Relaxed structures from a DFT study of these cases, among others:
- an antiparallel bilayer of MoS2 in AbA BaB stacking; sites lettered from the bottom, anions in capitals
- an antiparallel bilayer of MoS2 in AbA CbC stacking; sites lettered from the bottom, anions in capitals
- an antiparallel bilayer of MoS2 midway between AbA BaB and AbA CbC stacking; sites lettered from the bottom, anions in capitals
- an antiparallel bilayer of MoS2 in AbA AcA stacking; sites lettered from the bottom, anions in capitals
- an antiparallel bilayer of MoS2 sliding from AbA BaB to AbA CbC stacking; sites lettered from the bottom, anions in capitals
- an antiparallel bilayer of MoS2 with its upper layer shifted 1/6 of the cell's long diagonal from AbA AcA stacking; sites lettered from the bottom, anions in capitals
- an antiparallel bilayer of MoS2 with its upper layer shifted 5/12 of the cell's long diagonal from AbA AcA stacking; sites lettered from the bottom, anions in capitals
- an antiparallel bilayer of MoS2 with its upper layer shifted 7/12 of the cell's long diagonal from AbA AcA stacking; sites lettered from the bottom, anions in capitals

They can include metastable forms, forms that only their symmetry keeps from distorting, and reference structures, such as a clean host or a free molecule. Many lattices were held, and may come from another functional.

A free-standing sheet (2 Mo and 4 S atoms), relaxed in r2SCAN+rVV10:
6
Lattice="2.7463 -1.5856 0 2.7463 1.5856 0 0 0 24" pbc="T T F"
S 0 0 7.04
Mo 1.831 0 8.599
S 0 0 10.158
S 0 0 13.842
Mo 3.662 0 15.401
S 0 0 16.96

A free-standing sheet (2 Mo and 4 S atoms), relaxed in r2SCAN+rVV10 with the layers' lateral shift held:
6
Lattice="2.7463 -1.5856 0 2.7463 1.5856 0 0 0 24" pbc="T T F"
S 0.002 0 7.16
Mo 1.831 0 8.719
S 5.49 0 10.277
S 0.918 0 13.723
Mo 4.577 0 15.281
S 0.913 0 16.84

A free-standing sheet (2 Mo and 4 S atoms), relaxed in r2SCAN+rVV10:
6
Lattice="2.7463 -1.5856 0 2.7463 1.5856 0 0 0 24" pbc="T T F"
S 0 0 7.32
Mo 1.831 0 8.879
S 0 0 10.438
S 1.831 0 13.562
Mo 0 0 15.121
S 1.831 0 16.68

A free-standing sheet (2 Mo and 4 S atoms), relaxed in r2SCAN+rVV10 with the layers' lateral shift held:
6
Lattice="2.7463 -1.5856 0 2.7463 1.5856 0 0 0 24" pbc="T T F"
S 5.491 0 7.296
Mo 1.831 0 8.854
S 0.001 0 10.413
S 2.287 0 13.587
Mo 0.458 0 15.146
S 2.29 0 16.704

A free-standing sheet (2 Mo and 4 S atoms), relaxed in r2SCAN+rVV10 with the layers' lateral shift held:
6
Lattice="2.7463 -1.5856 0 2.7463 1.5856 0 0 0 24" pbc="T T F"
S 5.492 0 7.262
Mo 1.831 0 8.82
S 0 0 10.379
S 2.746 0 13.621
Mo 0.915 0 15.18
S 2.747 0 16.738

A free-standing sheet (2 Mo and 4 S atoms), relaxed in r2SCAN+rVV10 with the layers' lateral shift held:
6
Lattice="2.7463 -1.5856 0 2.7463 1.5856 0 0 0 24" pbc="T T F"
S 0 0 7.272
Mo 1.831 0 8.831
S 5.492 0 10.389
S 3.205 0 13.611
Mo 1.373 0 15.169
S 3.204 0 16.728

A free-standing sheet (2 Mo and 4 S atoms), relaxed in r2SCAN+rVV10:
6
Lattice="2.7463 -1.5856 0 2.7463 1.5856 0 0 0 24" pbc="T T F"
S 0 0 7.296
Mo 1.831 0 8.855
S 0 0 10.413
S 3.662 0 13.587
Mo 1.831 0 15.145
S 3.662 0 16.704

A free-standing sheet (2 Mo and 4 S atoms), relaxed in r2SCAN+rVV10 with the layers' lateral shift held:
6
Lattice="2.7463 -1.5856 0 2.7463 1.5856 0 0 0 24" pbc="T T F"
S 5.491 0 7.151
Mo 1.831 0 8.71
S 0.002 0 10.268
S 4.575 0 13.732
Mo 2.747 0 15.29
S 4.579 0 16.849

A free-standing sheet (2 Mo and 4 S atoms), relaxed in rev-vdW-DF2:
6
Lattice="2.7394 -1.5816 0 2.7394 1.5816 0 0 0 24" pbc="T T F"
S 0 0 7.057
Mo 1.826 0 8.628
S 0 0 10.2
S 0 0 13.8
Mo 3.653 0 15.372
S 0 0 16.943

A free-standing sheet (2 Mo and 4 S atoms), relaxed in rev-vdW-DF2 with the layers' lateral shift held:
6
Lattice="2.7394 -1.5816 0 2.7394 1.5816 0 0 0 24" pbc="T T F"
S 0.002 0 7.169
Mo 1.826 0 8.74
S 5.476 0 10.313
S 0.916 0 13.687
Mo 4.566 0 15.26
S 0.911 0 16.831

A free-standing sheet (2 Mo and 4 S atoms), relaxed in rev-vdW-DF2:
6
Lattice="2.7394 -1.5816 0 2.7394 1.5816 0 0 0 24" pbc="T T F"
S 0 0 7.332
Mo 1.826 0 8.902
S 0 0 10.475
S 1.826 0 13.525
Mo 0 0 15.098
S 1.826 0 16.668

A free-standing sheet (2 Mo and 4 S atoms), relaxed in rev-vdW-DF2 with the layers' lateral shift held:
6
Lattice="2.7394 -1.5816 0 2.7394 1.5816 0 0 0 24" pbc="T T F"
S 5.477 0 7.306
Mo 1.826 0 8.877
S 0.001 0 10.449
S 2.281 0 13.551
Mo 0.456 0 15.123
S 2.284 0 16.694

A free-standing sheet (2 Mo and 4 S atoms), relaxed in rev-vdW-DF2 with the layers' lateral shift held:
6
Lattice="2.7394 -1.5816 0 2.7394 1.5816 0 0 0 24" pbc="T T F"
S 5.478 0 7.274
Mo 1.827 0 8.846
S 0 0 10.418
S 2.739 0 13.582
Mo 0.913 0 15.154
S 2.74 0 16.726

A free-standing sheet (2 Mo and 4 S atoms), relaxed in rev-vdW-DF2 with the layers' lateral shift held:
6
Lattice="2.7394 -1.5816 0 2.7394 1.5816 0 0 0 24" pbc="T T F"
S 0 0 7.284
Mo 1.827 0 8.856
S 5.478 0 10.427
S 3.197 0 13.573
Mo 1.369 0 15.144
S 3.196 0 16.716

A free-standing sheet (2 Mo and 4 S atoms), relaxed in rev-vdW-DF2:
6
Lattice="2.7394 -1.5816 0 2.7394 1.5816 0 0 0 24" pbc="T T F"
S 0 0 7.31
Mo 1.826 0 8.882
S 0 0 10.453
S 3.653 0 13.547
Mo 1.826 0 15.118
S 3.653 0 16.69

A free-standing sheet (2 Mo and 4 S atoms), relaxed in rev-vdW-DF2 with the layers' lateral shift held:
6
Lattice="2.7394 -1.5816 0 2.7394 1.5816 0 0 0 24" pbc="T T F"
S 5.477 0 7.159
Mo 1.826 0 8.73
S 0.002 0 10.302
S 4.564 0 13.698
Mo 2.74 0 15.27
S 4.568 0 16.841

A free-standing sheet (2 Mo and 4 S atoms), relaxed in optB86b-vdW:
6
Lattice="2.7376 -1.5805 0 2.7376 1.5805 0 0 0 24" pbc="T T F"
S 0 0 7.052
Mo 1.825 0 8.624
S 0 0 10.196
S 0 0 13.804
Mo 3.65 0 15.376
S 0 0 16.948

A free-standing sheet (2 Mo and 4 S atoms), relaxed in optB86b-vdW with the layers' lateral shift held:
6
Lattice="2.7376 -1.5805 0 2.7376 1.5805 0 0 0 24" pbc="T T F"
S 0.002 0 7.162
Mo 1.825 0 8.734
S 5.473 0 10.306
S 0.915 0 13.694
Mo 4.563 0 15.266
S 0.91 0 16.838

A free-standing sheet (2 Mo and 4 S atoms), relaxed in optB86b-vdW:
6
Lattice="2.7376 -1.5805 0 2.7376 1.5805 0 0 0 24" pbc="T T F"
S 0 0 7.326
Mo 1.825 0 8.897
S 0 0 10.471
S 1.825 0 13.529
Mo 0 0 15.103
S 1.825 0 16.674

A free-standing sheet (2 Mo and 4 S atoms), relaxed in optB86b-vdW with the layers' lateral shift held:
6
Lattice="2.7376 -1.5805 0 2.7376 1.5805 0 0 0 24" pbc="T T F"
S 5.474 0 7.297
Mo 1.825 0 8.868
S 0.001 0 10.441
S 2.28 0 13.559
Mo 0.456 0 15.132
S 2.283 0 16.703

A free-standing sheet (2 Mo and 4 S atoms), relaxed in optB86b-vdW with the layers' lateral shift held:
6
Lattice="2.7376 -1.5805 0 2.7376 1.5805 0 0 0 24" pbc="T T F"
S 5.475 0 7.264
Mo 1.825 0 8.835
S 0 0 10.408
S 2.737 0 13.592
Mo 0.912 0 15.165
S 2.738 0 16.736

A free-standing sheet (2 Mo and 4 S atoms), relaxed in optB86b-vdW with the layers' lateral shift held:
6
Lattice="2.7376 -1.5805 0 2.7376 1.5805 0 0 0 24" pbc="T T F"
S 0 0 7.277
Mo 1.825 0 8.849
S 0 0 10.421
S 3.194 0 13.579
Mo 1.369 0 15.151
S 3.194 0 16.723

A free-standing sheet (2 Mo and 4 S atoms), relaxed in optB86b-vdW:
6
Lattice="2.7376 -1.5805 0 2.7376 1.5805 0 0 0 24" pbc="T T F"
S 0 0 7.299
Mo 1.825 0 8.871
S 0 0 10.443
S 3.65 0 13.557
Mo 1.825 0 15.129
S 3.65 0 16.701

A free-standing sheet (2 Mo and 4 S atoms), relaxed in optB86b-vdW with the layers' lateral shift held:
6
Lattice="2.7376 -1.5805 0 2.7376 1.5805 0 0 0 24" pbc="T T F"
S 5.473 0 7.152
Mo 1.825 0 8.723
S 0.002 0 10.296
S 4.561 0 13.704
Mo 2.738 0 15.277
S 4.564 0 16.848

A free-standing sheet (2 Mo and 4 S atoms), relaxed in LDA:
6
Lattice="2.7023 -1.5602 0 2.7023 1.5602 0 0 0 24" pbc="T T F"
S 0 0 7.08
Mo 1.802 0 8.637
S 0 0 10.195
S 0 0 13.805
Mo 3.603 0 15.363
S 0 0 16.92

A free-standing sheet (2 Mo and 4 S atoms), relaxed in LDA with the layers' lateral shift held:
6
Lattice="2.7023 -1.5602 0 2.7023 1.5602 0 0 0 24" pbc="T T F"
S 0.002 0 7.215
Mo 1.801 0 8.772
S 5.403 0 10.33
S 0.903 0 13.67
Mo 4.504 0 15.228
S 0.899 0 16.785

A free-standing sheet (2 Mo and 4 S atoms), relaxed in LDA:
6
Lattice="2.7023 -1.5602 0 2.7023 1.5602 0 0 0 24" pbc="T T F"
S 0 0 7.422
Mo 1.802 0 8.979
S 0 0 10.538
S 1.802 0 13.462
Mo 0 0 15.021
S 1.802 0 16.578

A free-standing sheet (2 Mo and 4 S atoms), relaxed in LDA with the layers' lateral shift held:
6
Lattice="2.7023 -1.5602 0 2.7023 1.5602 0 0 0 24" pbc="T T F"
S 5.403 0 7.387
Mo 1.802 0 8.944
S 0.001 0 10.503
S 2.251 0 13.497
Mo 0.45 0 15.056
S 2.254 0 16.613

A free-standing sheet (2 Mo and 4 S atoms), relaxed in LDA with the layers' lateral shift held:
6
Lattice="2.7023 -1.5602 0 2.7023 1.5602 0 0 0 24" pbc="T T F"
S 5.404 0 7.343
Mo 1.802 0 8.9
S 0.001 0 10.458
S 2.702 0 13.542
Mo 0.9 0 15.1
S 2.703 0 16.657

A free-standing sheet (2 Mo and 4 S atoms), relaxed in LDA with the layers' lateral shift held:
6
Lattice="2.7023 -1.5602 0 2.7023 1.5602 0 0 0 24" pbc="T T F"
S 0 0 7.351
Mo 1.802 0 8.909
S 0 0 10.466
S 3.153 0 13.534
Mo 1.351 0 15.091
S 3.153 0 16.649

A free-standing sheet (2 Mo and 4 S atoms), relaxed in LDA:
6
Lattice="2.7023 -1.5602 0 2.7023 1.5602 0 0 0 24" pbc="T T F"
S 0 0 7.382
Mo 1.802 0 8.939
S 0 0 10.497
S 3.603 0 13.503
Mo 1.802 0 15.061
S 3.603 0 16.618

A free-standing sheet (2 Mo and 4 S atoms), relaxed in LDA with the layers' lateral shift held:
6
Lattice="2.7023 -1.5602 0 2.7023 1.5602 0 0 0 24" pbc="T T F"
S 5.403 0 7.197
Mo 1.802 0 8.754
S 0.001 0 10.312
S 4.503 0 13.688
Mo 2.702 0 15.246
S 4.505 0 16.803

A free-standing sheet (2 Mo and 4 S atoms), relaxed in r2SCAN+rVV10 with the layers' lateral shift held:
6
Lattice="2.7463 -1.5856 0 2.7463 1.5856 0 0 0 24" pbc="T T F"
S 2.746 1.583 7.222
Mo 1.831 0 8.78
S 2.747 -1.583 10.339
S 2.746 0.393 13.661
Mo 0.915 0.397 15.22
S 2.747 0.399 16.778
